Relaxed point defects in SnCaAg2O4 (C2/c)

Each is one defect in a periodic cell, named by the atoms that it adds and removes. Nearby atoms may have rearranged, and its site needn't be the most stable one. Unless it was free, the lattice is the bulk crystal's, which may come from another functional.

Pd in place of one Ag atom (Ag19Ca10O40PdSn10, charge +3), loosely relaxed in r2SCAN+rVV10:
80
Lattice="-8.0682 -3.3718 5.3134 3.3296 -3.3718 10.9904 -6.4887 10.1155 -0.1212" pbc="T T T"
Ag -3.548 2.463 1.294
Ca -6.786 7.563 1.302
Ag -3.601 5.843 1.418
O -1.596 2.28 1.946
O -1.587 -0.661 2.126
O -6.32 4.08 3.339
O -6.314 1.03 3.556
O -6.377 7.767 3.569
Ag -10.903 7.628 3.818
Ag -4.304 1.015 3.992
Sn -7.61 2.558 4.004
Ag -4.339 4.258 3.956
Ca -7.691 5.917 4.011
Sn -1.176 -0.872 4.152
Ag -4.439 7.555 4.188
O -8.912 1.072 4.463
O -8.986 7.79 4.518
O -2.388 4.372 4.561
O -8.944 4.05 4.68
O -2.368 0.725 4.757
O -13.585 6.074 5.893
O -7.118 2.681 6.03
O -7.166 -1.028 6.143
Ag -5.113 -0.565 6.117
O -0.689 -0.701 6.2
O -7.169 5.715 6.271
Sn -8.405 -2.55 6.645
Ag -11.628 5.918 6.553
Ca -8.431 0.816 6.695
Ag -5.157 2.486 6.656
Sn -8.421 4.169 6.705
Sn -1.899 0.872 6.799
Ca -1.965 -2.555 6.874
Ag -5.218 5.892 6.855
O -9.73 5.692 7.199
O -3.226 2.305 7.295
O -9.711 2.678 7.399
O -3.251 6.064 7.496
O -3.342 -0.717 7.584
Pd -4.969 -1.878 8.45
O -7.911 4.055 8.743
O -7.745 -2.689 8.791
O -1.388 0.761 8.821
O -7.857 1.055 8.925
O -6.348 -3.124 9.063
O -1.653 -2.373 9.211
Sn -9.191 2.524 9.426
Ag -5.955 4.268 9.407
Ca -9.227 5.789 9.428
Ca -9.084 -0.797 9.457
Ag -5.934 0.816 9.521
Ca -2.764 2.601 9.54
Sn -2.603 -0.659 9.56
Ag 0.375 -2.593 9.781
O -10.523 4.013 10.102
O -4.028 4.441 10.059
O -4.008 0.665 10.249
O 2.406 -2.706 10.329
O -8.697 2.674 11.457
O -2.207 -0.703 11.576
O -8.672 -1.008 11.691
O -2.186 -4.434 11.764
O -2.206 2.297 11.756
Ag -6.759 -4.266 12.129
Ca -10.007 0.835 12.138
Ag -6.727 2.493 12.096
Sn -9.997 4.18 12.129
Ag -6.736 -0.836 12.341
Sn -3.505 0.84 12.31
Ag -0.234 -4.268 12.412
Ca -3.355 -2.561 12.364
O -4.761 -4.358 12.613
O -4.789 2.343 12.743
O -4.741 -0.722 12.935
O -9.539 4.089 14.166
O -9.516 1.061 14.387
Ag -7.505 -2.381 14.817
Sn -10.812 2.562 14.841
Ca -4.435 -4.196 14.908
Ag -7.589 0.877 15.046

Pd in place of one Ag atom (Ag19Ca10O40PdSn10, charge +2, atomic moments summing to 0.9 μB), loosely relaxed in r2SCAN+rVV10:
80
Lattice="-8.0682 -3.3718 5.3134 3.3296 -3.3718 10.9904 -6.4887 10.1155 -0.1212" pbc="T T T"
Ag -3.561 2.449 1.299
Ca -6.801 7.57 1.294
Ag -3.601 5.862 1.426
O -1.607 2.279 1.957
O -1.588 -0.655 2.13
O -6.317 4.063 3.335
O -6.322 1.021 3.552
O -6.37 7.771 3.551
Ag -10.895 7.634 3.821
Ag -4.307 0.998 3.994
Sn -7.617 2.554 4.001
Ag -4.334 4.241 3.96
Ca -7.663 5.914 4.012
Sn -1.16 -0.869 4.154
Ag -4.431 7.544 4.184
O -8.925 1.071 4.458
O -8.971 7.786 4.506
O -2.383 4.369 4.576
O -8.929 4.05 4.677
O -2.365 0.724 4.755
O -13.602 6.079 5.888
O -7.122 2.67 6.028
O -7.189 -1.018 6.126
Ag -5.124 -0.605 6.111
O -0.681 -0.705 6.193
O -7.157 5.706 6.26
Ag -11.635 5.894 6.541
Sn -8.406 -2.544 6.65
Ca -8.444 0.815 6.697
Ag -5.162 2.464 6.661
Sn -8.417 4.171 6.708
Sn -1.913 0.853 6.806
Ca -1.963 -2.569 6.864
Ag -5.208 5.889 6.855
O -9.719 5.679 7.195
O -3.229 2.3 7.304
O -9.71 2.677 7.399
O -3.328 -0.716 7.515
O -3.241 6.069 7.501
Pd -4.943 -1.817 8.468
O -7.731 -2.68 8.783
O -1.418 0.716 8.834
O -7.916 4.064 8.75
O -7.87 1.065 8.918
O -6.308 -3.084 9.072
O -1.632 -2.366 9.189
Sn -9.193 2.528 9.427
Ag -5.955 4.273 9.416
Ca -9.241 5.804 9.416
Ca -9.071 -0.795 9.469
Ag -5.944 0.887 9.548
Ca -2.728 2.597 9.548
Sn -2.663 -0.692 9.567
Ag 0.379 -2.581 9.764
O -4.015 4.429 10.048
O -10.514 4.015 10.108
O 2.399 -2.709 10.331
O -4.003 0.716 10.264
O -8.695 2.673 11.463
O -2.218 -0.709 11.581
O -8.686 -1.021 11.708
O -2.189 -4.424 11.756
O -2.207 2.314 11.778
Ag -6.755 -4.27 12.123
Ca -10.016 0.832 12.144
Ag -6.728 2.489 12.11
Sn -9.991 4.185 12.13
Sn -3.503 0.842 12.308
Ag -0.234 -4.246 12.407
Ca -3.363 -2.562 12.364
Ag -6.748 -0.839 12.351
O -4.762 -4.361 12.622
O -4.79 2.343 12.757
O -4.75 -0.721 12.934
O -9.535 4.097 14.17
O -9.507 1.065 14.381
Ag -7.524 -2.424 14.813
Sn -10.808 2.56 14.843
Ca -4.451 -4.199 14.907
Ag -7.57 0.88 15.022

Pd in place of one Ag atom (Ag39Ca20O80PdSn20, charge +1), relaxed in r2SCAN+rVV10:
160
Lattice="11.3978 6.7437 5.677 -1.5795 13.4874 5.4346 -9.6477 -3.3718 10.748" pbc="T T T"
Sn -0.393 0.818 1.359
O 0.159 0.698 3.403
O 0.109 7.433 3.397
O 6.592 4.06 3.513
O 0.104 4.407 3.599
Ag 2.074 7.629 4.049
Ca -1.19 2.555 4.076
Sn -1.182 5.926 4.079
Ca -1.187 9.296 4.078
Ag 2.025 4.174 4.245
Ca 5.298 5.926 4.198
O -2.466 4.418 4.554
O -2.466 0.69 4.75
O 4.016 7.789 4.676
O 3.995 4.049 4.876
O -0.674 6.056 6.112
O -0.673 12.8 6.13
O 5.808 9.425 6.236
O -0.676 2.321 6.311
O -0.69 9.075 6.322
O 5.8 5.688 6.436
Ag -5.231 -0.88 6.817
Sn -1.974 0.819 6.793
Ca -1.968 4.197 6.796
Ag 1.284 5.86 6.766
Sn -1.977 7.564 6.796
Ca -1.984 10.935 6.793
Ag 1.288 2.425 6.859
Sn 4.511 4.187 6.915
Ca 4.516 7.563 6.913
Ag 1.249 9.234 6.947
Ag 7.776 9.232 6.888
Sn 4.51 10.93 6.917
Ag 1.266 12.639 6.855
Ag 7.746 5.864 7.068
O -3.252 2.329 7.261
O -3.264 9.073 7.274
O 3.222 5.693 7.385
O 3.222 12.449 7.403
O -3.265 6.052 7.474
O 9.723 9.064 7.518
O -3.26 12.813 7.492
O 3.213 9.425 7.596
O -1.469 0.691 8.828
O -1.468 7.434 8.829
O 5.016 4.056 8.945
O -1.475 4.416 9.034
O 5.019 10.802 8.951
O -1.461 11.174 9.035
O 5.012 7.785 9.153
O 4.99 14.528 9.185
Ag -5.994 4.257 9.359
Pd 0.509 14.376 9.438
Ag -6.022 0.88 9.534
Ca -2.765 2.556 9.509
Sn -2.762 5.923 9.514
Ag -6.021 7.626 9.532
Ag 0.496 7.616 9.485
Ca -2.755 9.291 9.515
Sn -2.757 12.667 9.517
Ca 3.723 5.92 9.633
Sn 3.725 9.291 9.632
Ag 6.988 10.993 9.605
Ag 0.492 11.087 9.626
Ca 3.737 12.652 9.637
Sn 3.722 16.048 9.63
Ag 6.982 17.744 9.607
Ag 0.465 4.256 9.668
Ag 6.958 7.621 9.777
Ag 6.95 14.37 9.78
O -4.052 4.417 9.987
O -4.041 11.16 9.986
O 2.438 7.788 10.108
O 2.386 14.526 10.064
O -4.059 0.689 10.191
O -4.055 7.437 10.192
O 8.927 17.913 10.237
O 2.432 4.06 10.311
O 2.432 10.815 10.308
O 8.917 14.178 10.436
O -8.752 2.678 11.428
O -2.246 12.801 11.545
O -2.26 6.054 11.55
O -8.741 -1.047 11.654
O 4.227 9.429 11.666
O 4.219 16.156 11.657
O -2.271 2.329 11.754
O -2.263 9.073 11.754
O 4.223 5.7 11.872
O 4.222 12.446 11.873
Ag -6.79 2.49 12.082
Ag -6.781 9.233 12.077
Ag -0.262 12.679 12.13
Sn -3.559 0.824 12.224
Ca -3.558 4.197 12.228
Ag -0.295 5.863 12.212
Sn -3.554 7.564 12.23
Ca -3.551 10.932 12.232
Sn 2.937 4.192 12.349
Ag -6.814 5.871 12.251
Ca 2.932 7.564 12.349
Ag 6.197 9.239 12.319
Sn 2.934 10.936 12.347
Ca 2.945 14.306 12.349
Ag 6.19 15.972 12.32
Ag -6.838 -0.939 12.36
Ag -0.328 2.497 12.386
Ag -0.325 9.231 12.383
Ag 6.166 12.611 12.499
O -4.851 2.321 12.706
O -4.839 9.073 12.709
O 1.651 5.697 12.832
O 1.647 12.456 12.812
O -4.85 6.055 12.912
O -4.842 12.795 12.907
O 1.639 9.432 13.029
O 1.64 16.156 13.014
O -3.05 7.435 14.268
O 3.446 4.063 14.392
O -9.543 7.789 14.355
O 3.435 10.81 14.382
O -3.057 4.413 14.472
O -3.057 11.159 14.474
O 3.434 7.79 14.591
O 3.43 14.531 14.582
Ag -7.567 10.995 14.797
Sn -4.343 5.923 14.946
Ag -1.082 7.613 14.92
Sn -4.343 12.667 14.948
Ag -1.084 14.368 14.911
Ag -7.606 7.631 14.99
Ca -4.343 9.291 14.95
Ag 5.409 17.731 15.037
Ag -1.111 4.253 15.096
Ca 2.154 5.924 15.066
Sn 2.145 9.297 15.067
Ag -1.116 10.991 15.1
Ca 2.144 12.666 15.068
Sn 2.142 16.035 15.065
O -5.631 11.16 15.432
O 0.862 7.784 15.541
O 0.853 14.529 15.539
O -5.641 7.435 15.634
O 0.85 10.805 15.748
O 0.86 4.067 15.755
O -3.847 12.799 16.99
O 2.648 16.166 17.101
O -3.855 9.07 17.201
O 2.639 12.444 17.306
Ag -1.877 12.61 17.638
Ca -5.123 10.936 17.67
Ca 1.343 7.571 17.78
Ag -1.907 9.237 17.814
Sn 1.354 10.938 17.785
Ca 1.356 14.309 17.785
O 0.065 12.443 18.263
O -6.441 12.786 18.352
O 0.06 9.423 18.47
O 0.063 16.17 18.472
Sn 0.573 16.041 20.505

Pd in place of one Ag atom (Ag39Ca20O80PdSn20, charge -1), relaxed in r2SCAN+rVV10:
160
Lattice="11.3978 6.7437 5.677 -1.5795 13.4874 5.4346 -9.6477 -3.3718 10.748" pbc="T T T"
Sn -0.396 0.819 1.363
O 0.115 0.67 3.387
O 0.107 7.435 3.391
O 6.603 4.066 3.516
O 0.103 4.427 3.579
Ag 2.072 7.618 4.045
Ca -1.112 2.536 4.085
Sn -1.183 5.913 4.07
Ca -1.181 9.291 4.074
Ag 2.04 4.095 4.221
Ca 5.302 5.92 4.198
O -2.464 4.4 4.542
O -2.488 0.701 4.741
O 4.016 7.789 4.671
O 4.033 4.07 4.883
O -0.682 6.044 6.11
O -0.698 12.795 6.105
O 5.807 9.424 6.232
O -0.719 2.329 6.334
O -0.688 9.067 6.311
O 5.796 5.709 6.439
Ag 1.323 2.355 6.738
Ag 1.29 5.846 6.747
Ag -5.242 -0.881 6.817
Sn -1.993 0.818 6.781
Ca -1.987 4.182 6.785
Sn -1.971 7.557 6.788
Ca -1.98 10.939 6.788
Sn 4.519 4.188 6.914
Ca 4.506 7.567 6.912
Ag 7.77 9.233 6.901
Ag 1.253 9.254 6.941
Sn 4.519 10.941 6.915
Ag 1.243 12.684 6.913
Ag 7.736 5.873 7.059
O -3.281 2.323 7.282
O -3.257 9.063 7.266
O 3.228 5.699 7.39
O 3.248 12.448 7.373
O -3.27 6.051 7.47
O 9.709 9.069 7.527
O -3.281 12.794 7.462
O 3.222 9.428 7.592
O -1.477 0.689 8.822
O -1.471 7.431 8.827
O 5.018 4.069 8.957
O -1.481 4.414 9.028
O 5.013 10.816 8.953
O -1.505 11.148 9.019
O 5.003 7.792 9.149
O 5.008 14.518 9.159
Ag -5.991 4.246 9.356
Ag -6.028 0.868 9.541
Ca -2.761 2.546 9.509
Sn -2.764 5.922 9.505
Ag -6.023 7.624 9.53
Ag 0.495 7.626 9.481
Ca -2.764 9.298 9.505
Sn -2.764 12.671 9.502
Pd 0.5 14.359 9.498
Ca 3.721 5.923 9.625
Sn 3.721 9.302 9.631
Ag 6.984 10.991 9.605
Ag 0.476 11.139 9.603
Ca 3.65 12.679 9.616
Sn 3.723 16.033 9.631
Ag 6.984 17.733 9.603
Ag 0.462 4.25 9.652
Ag 6.952 7.638 9.761
Ag 6.95 14.35 9.781
O -4.049 4.415 9.987
O -4.057 11.158 9.988
O 2.438 7.785 10.104
O 2.43 14.551 10.121
O -4.058 0.691 10.191
O -4.058 7.432 10.187
O 8.928 17.894 10.219
O 2.427 4.062 10.308
O 2.428 10.796 10.313
O 8.923 14.171 10.429
O -8.751 2.677 11.422
O -2.265 6.051 11.545
O -2.285 12.799 11.539
O -8.779 -1.044 11.605
O -2.272 2.329 11.75
O -2.268 9.069 11.747
O 4.222 9.419 11.67
O 4.242 16.17 11.672
O 4.213 5.699 11.866
O 4.226 12.44 11.852
Ag -6.786 2.479 12.081
Ag -6.786 9.238 12.074
Ag -0.246 12.728 12.071
Sn -3.557 0.816 12.229
Ca -3.559 4.19 12.226
Ag -0.3 5.859 12.2
Sn -3.557 7.566 12.223
Ca -3.545 10.943 12.222
Sn 2.93 4.189 12.344
Ag -6.815 5.864 12.251
Ca 2.928 7.565 12.343
Ag 6.183 9.232 12.323
Sn 2.934 10.939 12.342
Ca 2.928 14.307 12.336
Ag 6.2 15.974 12.322
Ag -6.849 -0.953 12.357
Ag -0.329 2.489 12.378
Ag -0.324 9.239 12.373
Ag 6.164 12.61 12.479
O -4.841 2.33 12.705
O -4.841 9.074 12.699
O 1.644 5.697 12.82
O 1.66 12.438 12.838
O -4.849 6.054 12.905
O -4.859 12.79 12.908
O 1.641 9.423 13.028
O 1.657 16.169 13.026
O -3.055 7.437 14.259
O -9.546 7.789 14.341
O 3.437 4.061 14.379
O 3.441 10.802 14.384
O -3.063 4.42 14.463
O -3.059 11.157 14.464
O 3.429 7.784 14.581
O 3.431 14.529 14.59
Ag -7.577 10.998 14.806
Sn -4.348 5.926 14.945
Ag -1.089 7.624 14.915
Ca -4.351 9.298 14.94
Sn -4.343 12.668 14.941
Ag -1.081 14.372 14.884
Ag -7.612 7.645 14.999
Ag 5.402 17.743 15.041
Ag -1.12 4.253 15.093
Ca 2.14 5.919 15.063
Sn 2.147 9.294 15.062
Ag -1.114 10.995 15.088
Ca 2.142 12.666 15.061
Sn 2.142 16.04 15.054
O -5.629 11.162 15.422
O 0.855 7.79 15.536
O 0.855 14.533 15.54
O -5.638 7.437 15.623
O 0.842 4.06 15.737
O 0.853 10.805 15.744
O -3.833 12.799 16.975
O 2.644 16.167 17.097
O -3.835 9.069 17.168
O 2.64 12.442 17.304
Ag -1.871 12.605 17.634
Ca -5.124 10.937 17.665
Ca 1.348 7.555 17.779
Ag -1.901 9.234 17.805
Sn 1.355 10.932 17.78
Ca 1.354 14.309 17.779
O 0.073 12.442 18.259
O -6.41 12.797 18.342
O 0.061 9.426 18.457
O 0.06 16.166 18.46
Sn 0.563 16.039 20.503

Pd in place of one Ag atom (Ag39Ca20O80PdSn20, atomic moments summing to 0.9 μB), relaxed in r2SCAN+rVV10:
160
Lattice="11.3978 6.7437 5.677 -1.5795 13.4874 5.4346 -9.6477 -3.3718 10.748" pbc="T T T"
Sn -0.398 0.817 1.365
O 0.128 0.688 3.397
O 0.111 7.434 3.396
O 6.597 4.061 3.516
O 0.105 4.414 3.593
Ag 2.077 7.622 4.048
Ca -1.164 2.547 4.078
Sn -1.18 5.921 4.075
Ca -1.183 9.294 4.076
Ag 2.038 4.177 4.23
Ca 5.302 5.921 4.198
O -2.464 4.412 4.551
O 4.019 7.789 4.674
O -2.479 0.695 4.751
O 4.011 4.058 4.88
O -0.678 6.051 6.111
O -0.683 12.8 6.118
O 5.807 9.425 6.233
O -0.688 2.325 6.32
O -0.69 9.072 6.317
O 5.798 5.697 6.437
Ag -5.235 -0.879 6.817
Sn -1.98 0.82 6.788
Ca -1.974 4.191 6.792
Ag 1.287 5.857 6.762
Sn -1.973 7.561 6.794
Ca -1.978 10.94 6.793
Ag 1.265 12.642 6.849
Ag 1.287 2.431 6.86
Sn 4.515 4.188 6.914
Ca 4.512 7.565 6.914
Ag 1.252 9.241 6.942
Ag 7.772 9.233 6.893
Sn 4.515 10.935 6.917
Ag 7.74 5.865 7.064
O -3.263 2.327 7.271
O -3.258 9.07 7.271
O 3.228 5.696 7.39
O 3.233 12.447 7.394
O -3.266 6.051 7.475
O 9.715 9.069 7.518
O -3.273 12.8 7.477
O 3.218 9.427 7.595
O -1.472 0.692 8.825
O -1.467 7.434 8.829
O 5.018 4.061 8.95
O -1.478 4.415 9.032
O 5.021 10.807 8.951
O -1.477 11.166 9.032
O 5.009 7.788 9.153
O 5.009 14.528 9.166
Ag -5.991 4.254 9.359
Ag -6.024 0.876 9.538
Ca -2.764 2.55 9.512
Sn -2.76 5.924 9.511
Ag -6.02 7.626 9.533
Ag 0.497 7.625 9.485
Ca -2.758 9.296 9.51
Sn -2.762 12.674 9.508
Pd 0.508 14.367 9.465
Ca 3.723 5.922 9.631
Sn 3.726 9.298 9.63
Ag 6.989 10.994 9.605
Ag 0.484 11.088 9.624
Ca 3.718 12.666 9.63
Sn 3.725 16.038 9.635
Ag 6.984 17.737 9.608
Ag 0.465 4.25 9.657
Ag 6.953 7.627 9.774
Ag 6.956 14.364 9.783
O -4.049 4.417 9.988
O -4.046 11.162 9.988
O 2.44 7.791 10.108
O 2.422 14.533 10.1
O -4.059 0.689 10.193
O -4.054 7.435 10.191
O 8.929 17.906 10.23
O 2.431 4.061 10.312
O 2.433 10.811 10.311
O 8.923 14.175 10.434
O -8.751 2.68 11.425
O -2.26 6.053 11.548
O -2.259 12.802 11.543
O -8.756 -1.047 11.637
O 4.225 9.428 11.667
O 4.231 16.165 11.668
O -2.271 2.326 11.753
O -2.266 9.072 11.75
O 4.219 5.699 11.871
O 4.224 12.445 11.87
Ag -6.787 2.488 12.081
Ag -6.781 9.236 12.077
Ag -0.267 12.679 12.133
Sn -3.557 0.818 12.229
Ca -3.556 4.193 12.229
Ag -0.295 5.861 12.206
Sn -3.553 7.563 12.228
Ca -3.549 10.938 12.227
Ag -6.835 -0.929 12.338
Sn 2.933 4.191 12.35
Ag -6.814 5.866 12.253
Ca 2.932 7.566 12.348
Ag 6.192 9.238 12.32
Sn 2.935 10.94 12.348
Ca 2.938 14.308 12.347
Ag 6.197 15.977 12.323
Ag -0.328 2.49 12.382
Ag -0.325 9.237 12.378
Ag 6.167 12.611 12.495
O -4.844 2.324 12.706
O -4.838 9.073 12.704
O 1.649 5.698 12.829
O 1.649 12.45 12.824
O -4.849 6.054 12.909
O -4.848 12.795 12.908
O 1.641 9.43 13.028
O 1.645 16.163 13.025
O -3.049 7.436 14.264
O -9.544 7.79 14.35
O 3.443 4.064 14.387
O 3.44 10.809 14.384
O -3.058 4.416 14.469
O -3.057 11.161 14.468
O 3.431 7.789 14.588
O 3.433 14.533 14.588
Ag -7.569 10.996 14.8
Sn -4.343 5.925 14.944
Ag -1.083 7.621 14.92
Ca -4.343 9.294 14.944
Sn -4.342 12.669 14.945
Ag -1.084 14.368 14.91
Ag -7.605 7.634 14.987
Ag 5.408 17.739 15.038
Ag -1.114 4.252 15.099
Ca 2.148 5.922 15.068
Sn 2.147 9.298 15.064
Ag -1.113 10.997 15.093
Ca 2.146 12.668 15.065
Sn 2.144 16.038 15.065
O -5.626 11.161 15.427
O 0.862 7.789 15.541
O 0.857 14.532 15.543
O -5.637 7.435 15.629
O 0.854 10.807 15.747
O 0.854 4.063 15.75
O -3.841 12.797 16.983
O 2.649 16.169 17.103
O -3.847 9.069 17.184
O 2.64 12.443 17.306
Ag -1.875 12.606 17.638
Ca -5.126 10.935 17.669
Ca 1.348 7.565 17.783
Ag -1.905 9.234 17.812
Sn 1.355 10.935 17.785
Ca 1.355 14.311 17.785
O 0.07 12.443 18.262
O -6.429 12.79 18.35
O 0.061 9.425 18.465
O 0.061 16.169 18.467
Sn 0.57 16.042 20.503
